Relaxed point defects in Cs2Ge2O3 (Pnma)

Each is one defect in a periodic cell, named by the atoms that it adds and removes. Nearby atoms may have rearranged, and its site needn't be the most stable one. Unless it was free, the lattice is the bulk crystal's, which may come from another functional.

One O vacancy (Cs16Ge16O23, charge +2), loosely relaxed in r2SCAN:
55
Lattice="0 5.6746 -8.6347 0 -5.6746 -8.6347 -13.5058 0 0" pbc="T T T"
O -10.155 0.015 -15.353
Ge -11.366 -1.439 -14.895
O -3.62 0.016 -14.936
Cs -7.778 1.411 -14.039
Ge -4.023 1.426 -13.741
Cs -1.56 -1.416 -13.296
O -11.106 -1.388 -13.054
O -2.32 1.423 -12.932
Cs -12.041 1.416 -12.671
Ge -9.477 -1.383 -12.136
Cs -5.4 -1.364 -11.786
Ge -1.978 1.423 -11.088
O -10.048 -2.828 -10.955
O -9.956 0.002 -10.983
O -9.951 2.83 -10.984
O -3.101 -2.824 -10.595
O -3.089 -0.003 -10.603
Ge -8.784 1.413 -10.562
O -3.087 2.851 -10.604
Ge -9.579 -4.256 -10.017
Cs -12.436 4.11 -9.854
Cs -12.447 -1.271 -9.848
Ge -2.682 -1.412 -9.405
Ge -2.681 4.261 -9.407
Cs -5.131 -4.25 -8.962
Cs -5.167 1.422 -8.93
O -9.045 1.414 -8.711
O -4.399 -1.413 -8.614
O -4.397 4.259 -8.614
Cs -8.174 -1.353 -8.404
Cs -8.175 4.178 -8.41
Ge -10.718 1.416 -7.85
Ge -10.88 -4.263 -7.614
Cs -1.323 -4.251 -7.473
Cs -1.328 1.421 -7.458
Ge -4.751 -1.424 -6.771
Ge -4.751 4.27 -6.772
O -10.163 -2.863 -6.718
O -10.232 -0.005 -6.68
O -10.229 2.833 -6.678
O -3.617 -2.843 -6.302
Ge -11.371 -1.406 -6.263
O -3.661 0.014 -6.272
O -3.659 2.834 -6.273
Cs -7.952 1.415 -5.374
Ge -4.08 1.425 -5.081
Cs -1.559 -1.411 -4.661
O -11.109 -1.457 -4.422
O -2.363 1.423 -4.294
Cs -12.05 1.413 -4.196
Ge -9.476 -1.469 -3.513
Cs -5.402 -1.469 -3.152
Ge -1.99 1.424 -2.458
O -10.017 -0.005 -2.34
O -3.103 -0.002 -1.961

One Cs vacancy (Cs15Ge16O24, charge -1), loosely relaxed in r2SCAN:
55
Lattice="0 5.6746 -8.6347 0 -5.6746 -8.6347 -13.5058 0 0" pbc="T T T"
O -10.543 -0.009 -15.338
O -3.56 0.012 -14.962
Ge -11.556 -1.478 -14.802
Ge -4.029 1.424 -13.781
Cs -1.539 -1.409 -13.203
O -11.157 -1.428 -12.97
O -2.321 1.423 -12.951
Cs -11.773 1.414 -12.747
Ge -9.431 -1.425 -12.169
Cs -5.611 -1.322 -11.815
Ge -2.02 1.422 -11.102
O -9.922 -2.838 -10.998
O -9.832 -0.026 -10.955
O -9.833 2.844 -10.956
O -3.202 -2.821 -10.666
O -3.162 -0.001 -10.659
O -3.159 2.848 -10.661
Ge -8.818 -4.263 -10.493
Ge -8.703 1.41 -10.488
Cs -12.22 -1.379 -9.827
Cs -12.218 4.201 -9.831
Ge -2.709 -1.422 -9.491
Ge -2.709 4.269 -9.492
Cs -5.241 -4.254 -8.88
Cs -5.212 1.424 -8.908
O -9.217 -4.262 -8.677
O -4.381 -1.412 -8.625
O -9.061 1.411 -8.632
O -4.378 4.256 -8.621
Cs -8.298 -1.556 -8.094
Cs -8.296 4.377 -8.088
Ge -10.918 -4.264 -7.881
Ge -10.769 1.41 -7.851
Cs -1.207 -4.249 -7.458
Cs -1.162 1.42 -7.477
Ge -4.673 -1.391 -6.771
Ge -4.673 4.238 -6.768
O -10.547 -2.84 -6.706
O -10.376 0.008 -6.643
O -10.38 2.814 -6.642
O -3.56 -2.837 -6.326
O -3.508 0.017 -6.341
O -3.506 2.832 -6.338
Ge -11.558 -1.371 -6.17
Cs -8.006 1.415 -5.473
Ge -3.997 1.423 -5.172
Cs -1.538 -1.419 -4.569
O -11.159 -1.423 -4.338
O -2.324 1.423 -4.3
Cs -11.978 1.41 -3.985
Ge -9.437 -1.429 -3.532
Cs -5.608 -1.508 -3.174
O -9.923 -0.014 -2.361
Ge -2.059 1.424 -2.447
O -3.201 -0.005 -2.03

One Ge vacancy (Cs16Ge15O24, charge -2), loosely relaxed in r2SCAN:
55
Lattice="0 5.6746 -8.6347 0 -5.6746 -8.6347 -13.5058 0 0" pbc="T T T"
O -11.846 -0.331 -15.493
Cs -9.635 1.41 -15.051
O -3.483 0 -14.913
Ge -3.944 1.423 -13.753
Cs -1.499 -1.435 -13.161
O -11.107 -1.453 -12.937
O -2.256 1.423 -12.88
Cs -12.062 1.419 -12.484
Ge -9.382 -1.416 -12.215
Cs -5.561 -1.39 -11.791
O -9.627 -2.81 -10.953
O -9.784 -0.008 -11.007
Ge -2.017 1.426 -11.024
O -9.784 2.838 -11.009
Ge -8.381 -4.259 -10.722
O -3.181 -2.811 -10.613
O -3.158 0.003 -10.597
Ge -8.645 1.415 -10.591
O -3.156 2.851 -10.6
Cs -12.017 -1.47 -9.582
Cs -12.017 4.3 -9.584
Ge -2.678 -1.421 -9.437
Ge -2.677 4.273 -9.436
O -8.245 -4.259 -8.929
Cs -5.172 1.423 -8.86
Cs -5.203 -4.251 -8.784
O -8.935 1.416 -8.729
O -4.346 -1.395 -8.565
O -4.347 4.241 -8.566
Cs -8.226 -1.451 -8.417
Cs -8.217 4.283 -8.427
Ge -10.658 1.418 -7.925
Cs -1.091 1.422 -7.385
Cs -0.769 -4.25 -7.289
O -11.832 -2.507 -6.863
O -10.266 -0.047 -6.797
O -10.264 2.891 -6.807
Ge -4.634 -1.415 -6.717
Ge -4.633 4.259 -6.717
O -3.482 -2.83 -6.278
O -3.504 0.016 -6.27
O -3.503 2.829 -6.272
Ge -11.805 -0.914 -6.033
Ge -11.805 3.747 -6.034
Cs -7.952 1.418 -5.641
Ge -3.984 1.424 -5.101
Cs -1.497 -1.393 -4.524
O -11.109 -1.388 -4.301
O -2.319 1.424 -4.222
Ge -9.382 -1.428 -3.584
Cs -11.925 1.414 -3.553
Cs -5.562 -1.435 -3.16
Ge -2.051 1.426 -2.372
O -9.624 -0.036 -2.319
O -3.182 -0.011 -1.976

One interstitial O atom (Cs16Ge16O25, charge -2), relaxed in r2SCAN:
57
Lattice="0 5.6746 -8.6347 0 -5.6746 -8.6347 -13.5058 0 0" pbc="T T T"
O -10.357 0.225 -15.264
O -3.669 -0.111 -14.956
Ge -11.418 -1.248 -14.849
Cs -8.125 1.621 -14.224
Ge -4.165 1.301 -13.801
Cs -1.507 -1.458 -13.304
O -11.081 -1.302 -12.997
O -2.521 1.269 -12.914
Cs -12.051 1.415 -12.359
Ge -9.382 -1.309 -12.192
Cs -5.595 -1.511 -11.785
O -9.827 -2.756 -11.063
Ge -2.173 1.31 -11.089
O -9.748 2.939 -11.015
O -9.734 0.044 -10.924
O -3.188 -2.923 -10.668
O -3.309 2.742 -10.662
Ge -8.739 -4.188 -10.557
O -3.306 -0.105 -10.62
Ge -8.607 1.525 -10.593
Cs -12.151 4.328 -9.865
Cs -12.117 -1.403 -9.715
Ge -2.761 -1.509 -9.482
Ge -2.772 4.137 -9.508
Cs -5.223 -4.336 -8.916
Cs -5.3 1.327 -8.88
O -8.817 1.615 -8.757
O -9.107 -4.171 -8.734
O -4.447 -1.537 -8.624
O -4.453 4.177 -8.642
Cs -8.233 4.418 -8.424
Cs -8.369 -1.276 -8.264
Ge -10.861 -4.164 -7.914
Ge -10.539 1.561 -7.82
Cs -1.234 -4.394 -7.531
Cs -1.115 1.228 -7.463
O -10.463 -2.64 -6.925
Ge -4.759 -1.501 -6.778
O -10.193 3.157 -6.787
Ge -4.751 4.122 -6.793
O -9.971 0.417 -6.578
O -3.585 -0.096 -6.356
O -3.562 2.724 -6.384
O -3.689 -2.968 -6.334
Ge -11.896 -1.63 -6.165
O -13.029 -3.024 -5.964
Cs -7.864 1.663 -5.493
Ge -4.015 1.327 -5.184
Cs -1.572 -1.603 -4.601
O -11.226 -1.5 -4.32
Cs -11.806 1.407 -4.311
O -2.339 1.353 -4.344
Ge -9.498 -1.351 -3.667
Cs -5.613 -1.482 -3.181
Ge -2.044 1.324 -2.494
O -9.865 0.078 -2.449
O -3.201 -0.092 -2.029

One interstitial Cs atom (Cs17Ge16O24, charge +1), loosely relaxed in r2SCAN:
57
Lattice="0 5.6746 -8.6347 0 -5.6746 -8.6347 -13.5058 0 0" pbc="T T T"
Cs -1.093 0.633 -16.046
O -10.37 0.011 -15.28
O -3.592 -0.046 -14.904
Ge -11.479 -1.425 -14.817
Cs -7.925 1.385 -14.112
Ge -3.997 1.483 -13.852
O -11.179 -1.418 -12.975
Cs -1.611 -1.435 -13.042
O -2.321 1.52 -12.971
Cs -11.944 1.439 -12.674
Ge -9.456 -1.42 -12.192
Cs -5.83 -1.426 -11.904
Ge -2.246 1.389 -11.098
O -9.888 -2.827 -10.997
O -9.881 -0.004 -11.005
O -3.497 -2.832 -10.865
O -3.516 0.029 -10.911
O -9.861 2.839 -10.941
O -3.363 2.845 -10.673
Ge -8.753 -4.232 -10.489
Ge -8.744 1.403 -10.502
Cs -12.155 -1.394 -9.946
Ge -2.978 -1.377 -9.792
Cs -12.055 4.244 -9.746
Ge -2.921 4.234 -9.481
Cs -5.328 -4.246 -8.863
Cs -5.356 1.42 -8.892
O -4.501 -1.39 -8.693
O -9.063 1.403 -8.655
O -9.093 -4.228 -8.647
O -4.539 4.241 -8.563
Cs -8.177 -1.417 -8.344
Cs -8.246 4.266 -8.322
Ge -10.754 -4.19 -7.77
Ge -10.724 1.368 -7.774
Cs -1.126 1.949 -7.452
Cs -1.13 -1.599 -7.232
Ge -4.613 -1.412 -6.816
Ge -4.752 4.223 -6.694
O -10.216 -2.842 -6.562
O -10.182 0.022 -6.564
O -10.34 2.841 -6.648
O -3.483 -2.895 -6.505
O -3.387 -0.019 -6.438
O -3.56 2.835 -6.283
Ge -11.326 -1.394 -6.142
Cs -7.904 1.461 -5.474
Ge -3.957 1.321 -5.207
O -11.095 -1.407 -4.29
O -2.307 1.336 -4.278
Cs -11.949 1.412 -4.015
Cs -1.358 -1.391 -3.86
Ge -9.407 -1.412 -3.469
Cs -5.659 -1.405 -3.224
Ge -2.243 1.472 -2.403
O -9.863 0.001 -2.296
O -3.345 0.004 -1.987

One interstitial Ge atom (Cs16Ge17O24, charge +2), loosely relaxed in r2SCAN:
57
Lattice="0 5.6746 -8.6347 0 -5.6746 -8.6347 -13.5058 0 0" pbc="T T T"
O -10.364 -0.002 -15.294
O -3.432 -0.01 -14.899
Ge -11.479 -1.428 -14.819
Cs -8.026 1.411 -14.135
Ge -3.902 1.459 -13.872
O -11.185 -1.428 -12.973
Cs -1.466 -1.43 -13.024
O -2.328 1.496 -12.902
Cs -11.912 1.414 -12.643
Ge -9.486 -1.428 -12.152
Cs -5.827 -1.428 -11.876
O -9.909 -2.835 -10.958
O -9.908 -0.019 -10.959
Ge -2.143 1.4 -11.015
O -9.836 2.833 -10.993
O -3.384 -2.838 -10.682
O -3.384 -0.02 -10.683
O -3.256 2.825 -10.597
Ge -8.742 -4.242 -10.519
Ge -8.744 1.391 -10.52
Cs -12.249 -1.424 -9.768
Cs -12.037 4.247 -9.757
Ge -3.192 -1.429 -9.546
Ge -2.75 4.245 -9.447
Cs -5.393 -4.384 -8.891
Cs -5.394 1.528 -8.897
O -9.05 -4.276 -8.667
O -4.857 -1.427 -8.712
O -9.048 1.425 -8.668
O -4.378 4.245 -8.528
Cs -8.296 -1.427 -8.377
Cs -8.287 4.25 -8.305
Ge -10.747 -4.242 -7.846
Ge -10.746 1.388 -7.846
Cs -0.891 -4.69 -7.419
Cs -0.886 1.819 -7.422
Ge -2.053 -1.433 -7.222
Ge -4.848 -1.426 -6.838
O -10.3 -0.001 -6.651
O -10.36 2.823 -6.66
Ge -4.611 4.242 -6.686
O -10.307 -2.852 -6.649
O -3.388 -2.718 -6.65
O -3.382 -0.144 -6.645
O -3.425 2.825 -6.265
Ge -11.442 -1.424 -6.188
Cs -8.022 1.417 -5.497
Ge -3.9 1.357 -5.239
O -11.12 -1.424 -4.337
O -2.328 1.32 -4.264
Cs -1.088 -1.428 -4.033
Cs -11.913 1.408 -4.003
Ge -9.412 -1.426 -3.543
Cs -5.59 -1.43 -3.17
O -9.833 -0.011 -2.356
Ge -2.144 1.415 -2.377
O -3.258 -0.008 -1.96

Cs in place of one Ge atom (Cs17Ge15O24, charge -1), relaxed in r2SCAN:
56
Lattice="0 5.6746 -8.6347 0 -5.6746 -8.6347 -13.5058 0 0" pbc="T T T"
O -10.362 -0.166 -15.117
O -3.63 0.011 -14.902
Ge -11.486 -1.487 -14.72
Cs -8.161 1.42 -14.34
Ge -4.08 1.424 -13.718
Cs -1.535 -1.413 -13.204
Cs -11.77 1.419 -12.946
O -2.362 1.423 -12.924
O -11.232 -1.51 -12.817
Ge -9.474 -1.458 -12.115
Cs -5.599 -1.45 -11.751
Ge -2.019 1.423 -11.087
O -9.874 0.013 -10.972
O -9.874 2.826 -10.971
O -9.791 -2.82 -10.838
Ge -8.488 -4.256 -10.711
O -3.148 -2.818 -10.632
O -3.143 -0.004 -10.628
O -3.143 2.851 -10.628
Ge -8.75 1.419 -10.473
Cs -12.323 -1.024 -9.977
Cs -12.323 3.865 -9.975
Ge -2.696 -1.414 -9.449
Ge -2.695 4.261 -9.449
O -8.214 -4.254 -8.931
Cs -5.256 -4.252 -8.873
Cs -5.215 1.423 -8.931
O -4.368 -1.407 -8.594
O -9.123 1.419 -8.634
O -4.368 4.25 -8.594
Cs -11.184 -4.254 -8.544
Cs -8.381 -1.464 -8.271
Cs -8.384 4.301 -8.271
Ge -10.803 1.418 -7.758
Cs -1.376 -4.253 -7.391
Cs -1.173 1.426 -7.398
Ge -4.715 -1.386 -6.752
Ge -4.717 4.231 -6.752
O -10.36 -2.673 -6.478
O -10.368 0.087 -6.538
O -10.373 2.75 -6.538
O -3.626 -2.838 -6.267
O -3.546 0.012 -6.293
O -3.547 2.835 -6.29
Ge -11.482 -1.35 -6.084
Cs -7.91 1.421 -5.626
Ge -3.997 1.423 -5.111
Cs -1.533 -1.416 -4.57
O -2.299 1.422 -4.273
O -11.231 -1.325 -4.181
Cs -11.928 1.419 -3.936
Ge -9.474 -1.378 -3.478
Cs -5.6 -1.381 -3.118
Ge -2.018 1.423 -2.421
O -9.793 -0.016 -2.201
O -3.15 -0.009 -1.996

Ge in place of one Cs atom (Cs15Ge17O24, charge +1), loosely relaxed in r2SCAN:
56
Lattice="0 5.6746 -8.6347 0 -5.6746 -8.6347 -13.5058 0 0" pbc="T T T"
O -10.358 -0.001 -15.288
O -3.615 0.006 -14.994
Ge -11.484 -1.422 -14.818
Cs -8.034 1.416 -14.106
Ge -4.123 1.416 -13.853
Cs -1.536 -1.454 -13.287
O -11.139 -1.423 -12.974
O -2.457 1.411 -12.884
Cs -11.877 1.414 -12.637
Ge -9.43 -1.449 -12.175
Cs -5.679 -1.477 -11.767
Ge -2.033 1.417 -11.126
O -9.868 -2.838 -10.969
O -9.806 -0.01 -11
O -9.803 2.838 -11.005
O -3.266 -2.795 -10.612
Ge -8.739 -4.261 -10.502
Ge -8.701 1.413 -10.479
O -3.363 0.198 -10.385
O -3.353 2.665 -10.405
Cs -12.167 -1.435 -9.825
Cs -12.165 4.266 -9.817
Ge -4.481 1.448 -9.481
Ge -2.828 4.345 -9.353
Ge -2.84 -1.493 -9.349
Cs -5.346 -4.255 -8.828
O -9.064 -4.262 -8.654
O -9.125 1.415 -8.668
O -4.52 -1.392 -8.591
O -4.511 4.21 -8.6
Cs -8.237 -1.388 -8.33
Cs -8.238 4.215 -8.334
Ge -10.768 -4.264 -7.843
Ge -10.811 1.412 -7.838
Cs -1.154 1.41 -7.451
Cs -1.155 -4.249 -7.408
O -10.36 -2.852 -6.652
Ge -4.749 -1.357 -6.722
O -10.368 0.002 -6.661
O -10.372 2.824 -6.662
Ge -4.746 4.194 -6.73
O -3.614 -2.841 -6.344
O -3.52 0.004 -6.341
O -3.519 2.835 -6.344
Ge -11.478 -1.426 -6.18
Cs -7.933 1.417 -5.607
Ge -4.036 1.421 -5.197
Cs -1.54 -1.385 -4.636
O -11.133 -1.423 -4.336
O -2.384 1.42 -4.255
Cs -11.919 1.416 -4.02
Ge -9.419 -1.398 -3.545
Cs -5.685 -1.342 -3.145
Ge -2.116 1.427 -2.419
O -9.863 -0.014 -2.334
O -3.269 -0.023 -1.969
